Relaxed structures from a DFT study of BuPO3H2 adsorbed on TiN(111), with a full layer of O in the places of the next N, and H on one O in three

They can include metastable forms and reference structures, such as a clean host or a free molecule. Learned potentials proposed many of the starting structures, and made any amorphous part.

A slab (C4H18N63O45PTi84), relaxed in r2SCAN+rVV10 with the first 84 atoms held:
215
Lattice="13.6884 0 0 -6.8442 11.8545 0 0 0 34" pbc="T T F"
O 4.563 0 5
O 1.629 0.565 5
O 12.385 1.129 5
O 9.452 1.694 5
O 6.518 2.258 5
O 3.585 2.822 5
O 0.652 3.387 5
O -2.281 3.951 5
O 8.474 4.516 5
O 5.541 5.08 5
O 2.607 5.645 5
O -0.326 6.21 5
O -3.259 6.774 5
O 7.496 7.338 5
O 4.563 7.903 5
O 1.63 8.467 5
O -1.304 9.032 5
O -4.237 9.597 5
O 6.518 10.161 5
O 3.585 10.726 5
O 0.652 11.29 5
Ti 9.126 0 5.95
Ti 6.192 0.565 5.95
Ti 3.259 1.129 5.95
Ti 0.326 1.694 5.95
Ti 11.081 2.258 5.95
Ti 8.148 2.822 5.95
Ti 5.215 3.387 5.95
Ti 2.281 3.951 5.95
Ti -0.652 4.516 5.95
Ti 10.103 5.08 5.95
Ti 7.17 5.645 5.95
Ti 4.237 6.21 5.95
Ti 1.304 6.774 5.95
Ti -1.63 7.338 5.95
Ti -4.563 7.903 5.95
Ti 6.192 8.467 5.95
Ti 3.259 9.032 5.95
Ti 0.326 9.597 5.95
Ti -2.607 10.161 5.95
Ti -5.541 10.726 5.95
Ti 5.215 11.29 5.95
N 0 0 7.17
N 10.755 0.565 7.17
N 7.822 1.129 7.17
N 4.889 1.694 7.17
N 1.956 2.258 7.17
N -0.978 2.822 7.17
N 9.777 3.387 7.17
N 6.844 3.951 7.17
N 3.911 4.516 7.17
N 0.978 5.08 7.17
N -1.956 5.645 7.17
N 8.8 6.21 7.17
N 5.867 6.774 7.17
N 2.933 7.338 7.17
N 0 7.903 7.17
N -2.933 8.467 7.17
N 7.822 9.032 7.17
N 4.889 9.597 7.17
N 1.956 10.161 7.17
N -0.978 10.726 7.17
N -3.911 11.29 7.17
Ti 4.563 0 8.389
Ti 1.629 0.565 8.389
Ti 12.385 1.129 8.389
Ti 9.452 1.694 8.389
Ti 6.518 2.258 8.389
Ti 3.585 2.822 8.389
Ti 0.652 3.387 8.389
Ti -2.281 3.951 8.389
Ti 8.474 4.516 8.389
Ti 5.541 5.08 8.389
Ti 2.607 5.645 8.389
Ti -0.326 6.21 8.389
Ti -3.259 6.774 8.389
Ti 7.496 7.338 8.389
Ti 4.563 7.903 8.389
Ti 1.63 8.467 8.389
Ti -1.304 9.032 8.389
Ti -4.237 9.597 8.389
Ti 6.518 10.161 8.389
Ti 3.585 10.726 8.389
Ti 0.652 11.29 8.389
N 9.124 0.002 9.611
N 6.199 0.566 9.613
N 3.262 1.124 9.613
N 0.325 1.696 9.612
N 11.089 2.258 9.613
N 8.149 2.819 9.612
N 5.214 3.388 9.613
N 2.289 3.952 9.613
N -0.65 4.513 9.612
N 10.102 5.08 9.613
N 7.177 5.646 9.615
N 4.239 6.205 9.613
N 1.302 6.775 9.612
N -1.625 7.338 9.612
N -4.562 7.899 9.614
N 6.192 8.469 9.613
N 3.266 9.031 9.61
N 0.327 9.592 9.611
N -2.608 10.163 9.614
N -5.534 10.726 9.614
N 5.218 11.286 9.61
Ti 0.004 0.001 10.836
Ti 10.761 0.563 10.83
Ti 4.895 1.69 10.836
Ti 1.962 2.257 10.834
Ti -0.973 2.822 10.85
Ti 9.782 3.383 10.837
Ti 6.85 3.95 10.836
Ti 0.983 5.077 10.833
Ti -1.953 5.644 10.836
Ti 8.809 6.206 10.848
Ti 5.873 6.772 10.837
Ti 2.934 7.338 10.834
Ti 0.003 7.902 10.848
Ti -2.927 8.465 10.835
Ti 7.826 9.029 10.836
Ti 1.961 10.157 10.829
Ti -0.971 10.726 10.837
Ti 7.829 1.127 10.852
Ti 3.919 4.515 10.851
Ti 4.891 9.598 10.854
Ti -3.907 11.287 10.851
N 1.644 0.554 12.068
N 12.39 1.136 12.067
N 9.445 1.692 12.061
N 6.533 2.246 12.072
N 3.592 2.833 12.069
N 0.643 3.381 12.066
N -2.267 3.943 12.066
N 8.48 4.526 12.071
N 5.532 5.075 12.069
N 2.62 5.635 12.067
N -0.319 6.22 12.068
N -3.269 6.768 12.069
N 7.503 7.333 12.074
N 4.574 7.91 12.065
N 1.625 8.462 12.063
N -1.294 9.019 12.065
N -4.231 9.607 12.07
N 6.514 10.151 12.066
N 3.597 10.717 12.057
N 0.651 11.299 12.061
N -2.287 11.849 12.071
Ti 0.389 1.639 13.248
Ti 11.015 2.233 13.237
Ti 5.279 3.334 13.249
Ti 1.369 6.723 13.249
Ti 3.219 9.002 13.243
Ti 0.339 9.662 13.229
Ti 5.238 11.336 13.249
Ti 2.331 11.809 13.207
Ti 6.12 0.536 13.265
Ti 3.277 1.206 13.252
Ti 8.166 2.898 13.26
Ti 2.207 3.924 13.252
Ti -0.632 4.593 13.251
Ti 10.167 5.022 13.252
Ti 7.096 5.62 13.252
Ti 4.252 6.289 13.254
Ti -1.705 7.309 13.255
Ti -4.547 7.979 13.25
Ti 6.236 8.433 13.286
Ti -2.54 10.107 13.252
Ti -5.617 10.7 13.256
O 0.006 0.001 14.262
O 10.759 0.56 14.294
O 4.895 1.69 14.269
O 1.961 2.255 14.266
O 9.787 3.376 14.268
O 6.851 3.949 14.267
O 0.985 5.08 14.266
O -1.948 5.64 14.268
O 5.873 6.769 14.266
O 2.934 7.339 14.263
O -2.926 8.464 14.267
O 7.832 9.03 14.266
O 1.96 10.156 14.289
O -0.964 10.719 14.267
O 7.842 1.118 14.387
O -0.973 2.819 14.381
O 3.916 4.514 14.383
O 8.805 6.206 14.383
O 0.008 7.902 14.384
O 4.884 9.601 14.351
O -3.906 11.286 14.383
H 7.918 1.086 15.349
H -0.973 2.816 15.344
H 3.92 4.52 15.346
H 8.799 6.208 15.346
H 0.01 7.901 15.348
H -3.912 11.279 15.346
H 4.756 9.744 15.381
H 10.361 0.512 15.819
H 1.812 9.998 15.862
O 9.948 0.392 16.732
O 4.465 10.079 16.75
O 1.891 10.018 16.866
P 3.228 10.756 17.246
C 3.167 10.872 19.024
H 11.306 0.73 19.213
H 5.297 11.044 19.284
H 2.246 11.397 19.293
H 3.079 9.849 19.402
C 4.394 11.567 19.613
C 4.355 11.619 21.136
H 12.493 1.489 21.368
H 6.494 11.798 21.435
H 10.288 0.28 21.457
H 4.284 10.599 21.528
C 12.42 0.459 21.724
H 12.381 0.484 22.814

A slab (C4H18N63O45PTi84), relaxed in r2SCAN+rVV10 with the first 84 atoms held:
215
Lattice="13.6884 0 0 -6.8442 11.8545 0 0 0 34" pbc="T T F"
O 4.563 0 5
O 1.629 0.565 5
O 12.385 1.129 5
O 9.452 1.694 5
O 6.518 2.258 5
O 3.585 2.822 5
O 0.652 3.387 5
O -2.281 3.951 5
O 8.474 4.516 5
O 5.541 5.08 5
O 2.607 5.645 5
O -0.326 6.21 5
O -3.259 6.774 5
O 7.496 7.338 5
O 4.563 7.903 5
O 1.63 8.467 5
O -1.304 9.032 5
O -4.237 9.597 5
O 6.518 10.161 5
O 3.585 10.726 5
O 0.652 11.29 5
Ti 9.126 0 5.95
Ti 6.192 0.565 5.95
Ti 3.259 1.129 5.95
Ti 0.326 1.694 5.95
Ti 11.081 2.258 5.95
Ti 8.148 2.822 5.95
Ti 5.215 3.387 5.95
Ti 2.281 3.951 5.95
Ti -0.652 4.516 5.95
Ti 10.103 5.08 5.95
Ti 7.17 5.645 5.95
Ti 4.237 6.21 5.95
Ti 1.304 6.774 5.95
Ti -1.63 7.338 5.95
Ti -4.563 7.903 5.95
Ti 6.192 8.467 5.95
Ti 3.259 9.032 5.95
Ti 0.326 9.597 5.95
Ti -2.607 10.161 5.95
Ti -5.541 10.726 5.95
Ti 5.215 11.29 5.95
N 0 0 7.17
N 10.755 0.565 7.17
N 7.822 1.129 7.17
N 4.889 1.694 7.17
N 1.956 2.258 7.17
N -0.978 2.822 7.17
N 9.777 3.387 7.17
N 6.844 3.951 7.17
N 3.911 4.516 7.17
N 0.978 5.08 7.17
N -1.956 5.645 7.17
N 8.8 6.21 7.17
N 5.867 6.774 7.17
N 2.933 7.338 7.17
N 0 7.903 7.17
N -2.933 8.467 7.17
N 7.822 9.032 7.17
N 4.889 9.597 7.17
N 1.956 10.161 7.17
N -0.978 10.726 7.17
N -3.911 11.29 7.17
Ti 4.563 0 8.389
Ti 1.629 0.565 8.389
Ti 12.385 1.129 8.389
Ti 9.452 1.694 8.389
Ti 6.518 2.258 8.389
Ti 3.585 2.822 8.389
Ti 0.652 3.387 8.389
Ti -2.281 3.951 8.389
Ti 8.474 4.516 8.389
Ti 5.541 5.08 8.389
Ti 2.607 5.645 8.389
Ti -0.326 6.21 8.389
Ti -3.259 6.774 8.389
Ti 7.496 7.338 8.389
Ti 4.563 7.903 8.389
Ti 1.63 8.467 8.389
Ti -1.304 9.032 8.389
Ti -4.237 9.597 8.389
Ti 6.518 10.161 8.389
Ti 3.585 10.726 8.389
Ti 0.652 11.29 8.389
N 9.124 0.001 9.615
N 6.199 0.564 9.615
N 3.26 1.125 9.613
N 0.324 1.694 9.612
N 11.088 2.257 9.612
N 8.151 2.819 9.612
N 5.215 3.387 9.612
N 2.289 3.951 9.612
N -0.65 4.511 9.611
N 10.102 5.082 9.612
N 7.176 5.644 9.612
N 4.24 6.205 9.611
N 1.304 6.776 9.611
N -1.623 7.34 9.611
N -4.562 7.899 9.612
N 6.191 8.469 9.613
N 3.266 9.032 9.614
N 0.328 9.593 9.612
N -2.608 10.162 9.614
N -5.534 10.727 9.614
N 5.217 11.286 9.613
Ti 10.759 0.564 10.836
Ti 7.828 1.131 10.848
Ti 4.894 1.689 10.835
Ti 1.956 2.258 10.838
Ti 9.785 3.383 10.837
Ti 6.849 3.948 10.835
Ti 3.918 4.513 10.848
Ti 0.983 5.077 10.829
Ti -1.952 5.644 10.829
Ti 8.804 6.207 10.849
Ti 5.873 6.77 10.833
Ti 2.939 7.333 10.834
Ti -2.93 8.461 10.835
Ti 7.826 9.032 10.834
Ti 1.96 10.158 10.837
Ti -0.971 10.725 10.836
Ti -6.838 11.851 10.836
Ti -0.972 2.823 10.853
Ti 0.005 7.899 10.853
Ti 4.893 9.597 10.851
Ti -3.903 11.289 10.85
N 1.642 0.555 12.072
N 12.392 1.141 12.072
N 9.444 1.688 12.07
N 6.533 2.246 12.07
N 3.596 2.83 12.065
N 0.648 3.376 12.06
N -2.273 3.939 12.062
N 8.478 4.525 12.066
N 5.532 5.075 12.067
N 2.619 5.637 12.063
N -0.321 6.218 12.057
N -3.263 6.769 12.066
N 7.51 7.328 12.067
N 4.569 7.913 12.067
N 1.622 8.468 12.064
N -1.289 9.026 12.066
N -4.231 9.607 12.068
N 6.51 10.156 12.068
N 3.599 10.715 12.069
N 0.657 11.292 12.075
N -2.29 11.848 12.07
Ti 2.218 3.923 13.23
Ti -0.631 4.574 13.208
Ti 10.162 5.033 13.233
Ti 1.354 6.751 13.241
Ti -4.542 7.978 13.25
Ti 6.257 8.414 13.247
Ti 2.343 11.799 13.247
Ti 6.119 0.534 13.252
Ti 3.277 1.209 13.255
Ti 0.389 1.643 13.261
Ti 11.008 2.23 13.261
Ti 8.171 2.9 13.254
Ti 5.281 3.334 13.251
Ti 7.095 5.618 13.252
Ti 4.253 6.285 13.251
Ti -1.68 7.33 13.252
Ti 3.184 9.001 13.255
Ti 0.338 9.646 13.288
Ti -2.544 10.105 13.251
Ti -5.615 10.697 13.254
Ti 5.232 11.366 13.252
O 10.761 0.561 14.267
O 4.896 1.691 14.267
O 1.961 2.262 14.267
O 9.79 3.39 14.268
O 6.852 3.949 14.268
O 0.988 5.078 14.289
O -1.947 5.64 14.293
O 5.872 6.771 14.266
O 2.94 7.328 14.262
O -2.929 8.461 14.262
O 7.83 9.027 14.266
O 1.965 10.158 14.266
O -0.974 10.723 14.267
O -6.837 11.851 14.268
O 7.828 1.125 14.383
O -0.973 2.836 14.387
O 3.913 4.513 14.384
O 8.806 6.205 14.381
O 0.003 7.887 14.351
O 4.893 9.592 14.383
O -3.905 11.287 14.383
H 7.829 1.113 15.346
H -0.984 2.916 15.35
H 3.913 4.509 15.348
H 8.808 6.202 15.344
H 4.886 9.585 15.345
H -3.895 11.278 15.346
H -0.058 7.704 15.38
H -1.699 5.314 15.814
H 1.207 5.037 15.863
O -1.383 5.012 16.724
O -0.209 7.285 16.75
O 1.152 5.1 16.866
P -0.165 5.876 17.244
C -0.241 5.758 19.021
H -2.376 5.996 19.183
H -0.22 4.696 19.284
H -1.478 7.498 19.299
H 0.679 6.205 19.407
C -1.473 6.448 19.606
C -1.521 6.354 21.127
H -3.668 6.573 21.328
H -1.5 5.3 21.423
H -2.779 8.09 21.448
H -0.615 6.807 21.544
C -2.753 7.03 21.711
H -2.773 6.956 22.799

A slab (C4H18N63O45PTi84), relaxed in r2SCAN+rVV10 with the first 84 atoms held:
215
Lattice="13.6884 0 0 -6.8442 11.8545 0 0 0 34" pbc="T T F"
O 4.563 0 5
O 1.629 0.565 5
O 12.385 1.129 5
O 9.452 1.694 5
O 6.518 2.258 5
O 3.585 2.822 5
O 0.652 3.387 5
O -2.281 3.951 5
O 8.474 4.516 5
O 5.541 5.08 5
O 2.607 5.645 5
O -0.326 6.21 5
O -3.259 6.774 5
O 7.496 7.338 5
O 4.563 7.903 5
O 1.63 8.467 5
O -1.304 9.032 5
O -4.237 9.597 5
O 6.518 10.161 5
O 3.585 10.726 5
O 0.652 11.29 5
Ti 9.126 0 5.95
Ti 6.192 0.565 5.95
Ti 3.259 1.129 5.95
Ti 0.326 1.694 5.95
Ti 11.081 2.258 5.95
Ti 8.148 2.822 5.95
Ti 5.215 3.387 5.95
Ti 2.281 3.951 5.95
Ti -0.652 4.516 5.95
Ti 10.103 5.08 5.95
Ti 7.17 5.645 5.95
Ti 4.237 6.21 5.95
Ti 1.304 6.774 5.95
Ti -1.63 7.338 5.95
Ti -4.563 7.903 5.95
Ti 6.192 8.467 5.95
Ti 3.259 9.032 5.95
Ti 0.326 9.597 5.95
Ti -2.607 10.161 5.95
Ti -5.541 10.726 5.95
Ti 5.215 11.29 5.95
N 0 0 7.17
N 10.755 0.565 7.17
N 7.822 1.129 7.17
N 4.889 1.694 7.17
N 1.956 2.258 7.17
N -0.978 2.822 7.17
N 9.777 3.387 7.17
N 6.844 3.951 7.17
N 3.911 4.516 7.17
N 0.978 5.08 7.17
N -1.956 5.645 7.17
N 8.8 6.21 7.17
N 5.867 6.774 7.17
N 2.933 7.338 7.17
N 0 7.903 7.17
N -2.933 8.467 7.17
N 7.822 9.032 7.17
N 4.889 9.597 7.17
N 1.956 10.161 7.17
N -0.978 10.726 7.17
N -3.911 11.29 7.17
Ti 4.563 0 8.389
Ti 1.629 0.565 8.389
Ti 12.385 1.129 8.389
Ti 9.452 1.694 8.389
Ti 6.518 2.258 8.389
Ti 3.585 2.822 8.389
Ti 0.652 3.387 8.389
Ti -2.281 3.951 8.389
Ti 8.474 4.516 8.389
Ti 5.541 5.08 8.389
Ti 2.607 5.645 8.389
Ti -0.326 6.21 8.389
Ti -3.259 6.774 8.389
Ti 7.496 7.338 8.389
Ti 4.563 7.903 8.389
Ti 1.63 8.467 8.389
Ti -1.304 9.032 8.389
Ti -4.237 9.597 8.389
Ti 6.518 10.161 8.389
Ti 3.585 10.726 8.389
Ti 0.652 11.29 8.389
N 9.124 0 9.613
N 6.199 0.565 9.615
N 3.261 1.125 9.613
N 0.324 1.695 9.612
N 11.086 2.257 9.612
N 8.149 2.819 9.614
N 5.214 3.388 9.613
N 2.289 3.95 9.61
N -0.651 4.511 9.611
N 10.103 5.082 9.614
N 7.177 5.645 9.614
N 4.24 6.205 9.61
N 1.302 6.776 9.611
N -1.623 7.34 9.613
N -4.56 7.898 9.613
N 6.192 8.47 9.612
N 3.267 9.032 9.613
N 0.327 9.592 9.612
N -2.608 10.162 9.613
N -5.533 10.726 9.613
N 5.217 11.287 9.612
Ti 10.758 0.563 10.836
Ti 7.831 1.125 10.848
Ti 4.895 1.691 10.837
Ti 1.956 2.257 10.834
Ti -0.975 2.821 10.848
Ti 9.783 3.384 10.835
Ti 6.849 3.948 10.836
Ti 0.983 5.076 10.829
Ti -1.948 5.645 10.837
Ti 5.87 6.775 10.835
Ti 2.939 7.336 10.83
Ti -2.927 8.464 10.836
Ti 7.828 9.031 10.834
Ti 4.894 9.596 10.85
Ti 1.96 10.156 10.836
Ti -0.972 10.723 10.836
Ti -6.839 11.85 10.833
Ti 3.913 4.517 10.854
Ti 8.804 6.207 10.851
Ti 0.007 7.9 10.852
Ti -3.903 11.289 10.851
N 1.643 0.554 12.067
N 12.392 1.139 12.068
N 9.442 1.687 12.07
N 6.526 2.252 12.074
N 3.597 2.829 12.065
N 0.647 3.381 12.063
N -2.272 3.938 12.065
N 8.48 4.527 12.07
N 5.536 5.07 12.065
N 2.619 5.636 12.057
N -0.326 6.218 12.061
N -3.265 6.768 12.071
N 7.51 7.328 12.068
N 4.568 7.91 12.067
N 1.623 8.466 12.061
N -1.289 9.019 12.072
N -4.23 9.607 12.069
N 6.51 10.154 12.067
N 3.599 10.717 12.066
N 0.658 11.299 12.071
N -2.29 11.849 12.069
Ti 0.391 1.643 13.249
Ti 2.241 3.922 13.243
Ti -0.638 4.582 13.23
Ti 4.261 6.255 13.248
Ti 1.352 6.727 13.207
Ti 6.256 8.413 13.248
Ti 3.193 9.007 13.237
Ti -2.543 10.108 13.249
Ti 6.118 0.539 13.251
Ti 3.275 1.208 13.254
Ti 11.006 2.228 13.255
Ti 8.164 2.898 13.251
Ti 5.258 3.352 13.285
Ti 10.171 5.026 13.252
Ti 7.094 5.619 13.256
Ti -1.701 7.31 13.266
Ti -4.545 7.98 13.252
Ti 0.344 9.672 13.26
Ti -5.615 10.698 13.252
Ti 5.234 11.366 13.251
Ti 2.345 11.796 13.252
O 10.762 0.559 14.268
O 4.895 1.688 14.265
O 1.957 2.258 14.262
O 9.784 3.384 14.267
O 6.854 3.949 14.266
O 3.908 4.519 14.347
O 0.982 5.075 14.29
O -1.941 5.638 14.267
O 5.872 6.775 14.263
O 2.938 7.333 14.294
O -2.926 8.464 14.269
O 7.827 9.029 14.267
O 1.965 10.15 14.268
O -0.97 10.723 14.267
O -6.837 11.853 14.266
O 7.827 1.125 14.383
O -0.97 2.821 14.385
O 8.805 6.205 14.384
O 0.021 7.891 14.386
O 4.893 9.592 14.382
O -3.906 11.288 14.383
H 7.822 1.127 15.346
H -0.968 2.818 15.348
H 8.8 6.198 15.346
H 0.098 7.859 15.349
H 4.891 9.591 15.345
H -3.902 11.294 15.346
H 3.782 4.655 15.38
H 2.538 7.26 15.807
H 0.834 4.909 15.875
O 3.501 4.976 16.744
O 2.127 7.137 16.721
O 0.927 4.911 16.876
P 2.266 5.653 17.248
H 4.424 7.322 18.166
C 2.224 5.757 19.032
C 4.243 7.333 19.244
H 1.506 6.537 19.298
H 1.813 4.807 19.382
H 4.264 5.191 19.4
H 3.546 8.158 19.431
C 3.596 6.016 19.66
H 6.016 8.516 19.672
H 6.266 6.773 19.78
C 5.553 7.577 19.979
H 3.48 6 20.749
H 5.397 7.62 21.06

A slab (C4H18N63O45PTi84), relaxed in r2SCAN+rVV10 with the first 84 atoms held:
215
Lattice="13.6884 0 0 -6.8442 11.8545 0 0 0 34" pbc="T T F"
O 4.563 0 5
O 1.629 0.565 5
O 12.385 1.129 5
O 9.452 1.694 5
O 6.518 2.258 5
O 3.585 2.822 5
O 0.652 3.387 5
O -2.281 3.951 5
O 8.474 4.516 5
O 5.541 5.08 5
O 2.607 5.645 5
O -0.326 6.21 5
O -3.259 6.774 5
O 7.496 7.338 5
O 4.563 7.903 5
O 1.63 8.467 5
O -1.304 9.032 5
O -4.237 9.597 5
O 6.518 10.161 5
O 3.585 10.726 5
O 0.652 11.29 5
Ti 9.126 0 5.95
Ti 6.192 0.565 5.95
Ti 3.259 1.129 5.95
Ti 0.326 1.694 5.95
Ti 11.081 2.258 5.95
Ti 8.148 2.822 5.95
Ti 5.215 3.387 5.95
Ti 2.281 3.951 5.95
Ti -0.652 4.516 5.95
Ti 10.103 5.08 5.95
Ti 7.17 5.645 5.95
Ti 4.237 6.21 5.95
Ti 1.304 6.774 5.95
Ti -1.63 7.338 5.95
Ti -4.563 7.903 5.95
Ti 6.192 8.467 5.95
Ti 3.259 9.032 5.95
Ti 0.326 9.597 5.95
Ti -2.607 10.161 5.95
Ti -5.541 10.726 5.95
Ti 5.215 11.29 5.95
N 0 0 7.17
N 10.755 0.565 7.17
N 7.822 1.129 7.17
N 4.889 1.694 7.17
N 1.956 2.258 7.17
N -0.978 2.822 7.17
N 9.777 3.387 7.17
N 6.844 3.951 7.17
N 3.911 4.516 7.17
N 0.978 5.08 7.17
N -1.956 5.645 7.17
N 8.8 6.21 7.17
N 5.867 6.774 7.17
N 2.933 7.338 7.17
N 0 7.903 7.17
N -2.933 8.467 7.17
N 7.822 9.032 7.17
N 4.889 9.597 7.17
N 1.956 10.161 7.17
N -0.978 10.726 7.17
N -3.911 11.29 7.17
Ti 4.563 0 8.389
Ti 1.629 0.565 8.389
Ti 12.385 1.129 8.389
Ti 9.452 1.694 8.389
Ti 6.518 2.258 8.389
Ti 3.585 2.822 8.389
Ti 0.652 3.387 8.389
Ti -2.281 3.951 8.389
Ti 8.474 4.516 8.389
Ti 5.541 5.08 8.389
Ti 2.607 5.645 8.389
Ti -0.326 6.21 8.389
Ti -3.259 6.774 8.389
Ti 7.496 7.338 8.389
Ti 4.563 7.903 8.389
Ti 1.63 8.467 8.389
Ti -1.304 9.032 8.389
Ti -4.237 9.597 8.389
Ti 6.518 10.161 8.389
Ti 3.585 10.726 8.389
Ti 0.652 11.29 8.389
N 9.123 0.001 9.611
N 6.198 0.564 9.613
N 3.262 1.124 9.614
N 0.326 1.696 9.612
N 11.088 2.258 9.611
N 8.149 2.818 9.611
N 5.214 3.389 9.613
N 2.288 3.952 9.614
N -0.649 4.512 9.611
N 10.102 5.082 9.613
N 7.177 5.646 9.612
N 4.239 6.205 9.613
N 1.302 6.776 9.614
N -1.622 7.338 9.614
N -4.561 7.9 9.612
N 6.192 8.469 9.613
N 3.266 9.031 9.612
N 0.328 9.593 9.612
N -2.607 10.162 9.613
N -5.534 10.727 9.614
N 5.217 11.286 9.612
Ti 10.755 0.563 10.829
Ti 4.895 1.69 10.836
Ti 1.961 2.254 10.834
Ti 9.781 3.381 10.83
Ti 6.85 3.952 10.835
Ti 0.983 5.08 10.834
Ti -1.951 5.642 10.836
Ti 5.873 6.771 10.834
Ti 2.938 7.337 10.835
Ti 0.005 7.906 10.848
Ti -2.927 8.465 10.835
Ti 7.827 9.031 10.836
Ti 1.963 10.157 10.836
Ti -0.973 10.725 10.838
Ti -3.903 11.285 10.848
Ti -6.839 11.853 10.835
Ti 7.829 1.128 10.851
Ti -0.975 2.821 10.854
Ti 3.915 4.514 10.851
Ti 8.807 6.208 10.852
Ti 4.895 9.597 10.85
N 1.638 0.558 12.072
N 12.398 1.134 12.058
N 9.446 1.687 12.06
N 6.528 2.245 12.065
N 3.592 2.833 12.069
N 0.643 3.38 12.069
N -2.267 3.949 12.06
N 8.48 4.527 12.065
N 5.533 5.075 12.067
N 2.621 5.634 12.067
N -0.321 6.213 12.072
N -3.267 6.771 12.067
N 7.51 7.328 12.069
N 4.569 7.914 12.069
N 1.621 8.461 12.068
N -1.289 9.02 12.07
N -4.23 9.608 12.07
N 6.514 10.152 12.065
N 3.597 10.715 12.064
N 0.655 11.3 12.067
N -2.288 11.85 12.071
Ti 3.277 1.204 13.249
Ti 11.044 2.241 13.215
Ti 8.158 2.889 13.228
Ti 10.168 5.032 13.24
Ti 1.367 6.72 13.247
Ti -2.542 10.107 13.25
Ti 5.239 11.358 13.232
Ti 2.334 11.804 13.233
Ti 6.121 0.537 13.264
Ti 0.373 1.657 13.281
Ti 5.282 3.335 13.251
Ti 2.208 3.924 13.252
Ti -0.637 4.568 13.28
Ti 7.095 5.615 13.254
Ti 4.255 6.285 13.251
Ti -1.703 7.305 13.253
Ti -4.544 7.982 13.253
Ti 6.257 8.414 13.25
Ti 3.184 9.004 13.255
Ti 0.348 9.673 13.255
Ti -5.617 10.703 13.253
O 10.761 0.558 14.291
O 4.895 1.692 14.268
O 1.965 2.254 14.264
O -0.981 2.816 14.347
O 9.783 3.382 14.293
O 6.857 3.947 14.265
O 0.987 5.08 14.263
O -1.952 5.639 14.266
O 5.875 6.771 14.267
O 2.94 7.335 14.266
O -2.925 8.463 14.268
O 7.828 9.031 14.267
O 1.968 10.162 14.267
O -0.97 10.721 14.269
O -6.844 11.853 14.265
O 7.839 1.134 14.387
O 3.916 4.512 14.383
O 8.807 6.205 14.382
O 0.006 7.899 14.383
O 4.894 9.598 14.384
O -3.906 11.287 14.383
H 3.909 4.505 15.346
H 8.815 6.204 15.344
H 0.008 7.887 15.346
H 4.907 9.598 15.348
H -3.912 11.291 15.346
H 7.888 1.176 15.351
H -1.168 2.771 15.378
H 9.641 3.023 15.816
H 10.812 0.355 15.877
O 9.544 2.627 16.74
O 12.103 2.675 16.743
O 10.829 0.44 16.878
P 10.887 1.97 17.25
C 10.771 1.999 19.028
H -1.923 3.895 19.245
H 10.017 4.011 19.183
H 9.839 1.504 19.314
H 11.595 1.387 19.408
C 10.843 3.419 19.59
C 10.787 3.447 21.113
H 10.029 5.47 21.299
H 9.864 2.963 21.45
H -1.902 5.354 21.362
H 11.611 2.848 21.514
C 10.86 4.863 21.667
H 10.821 4.87 22.757
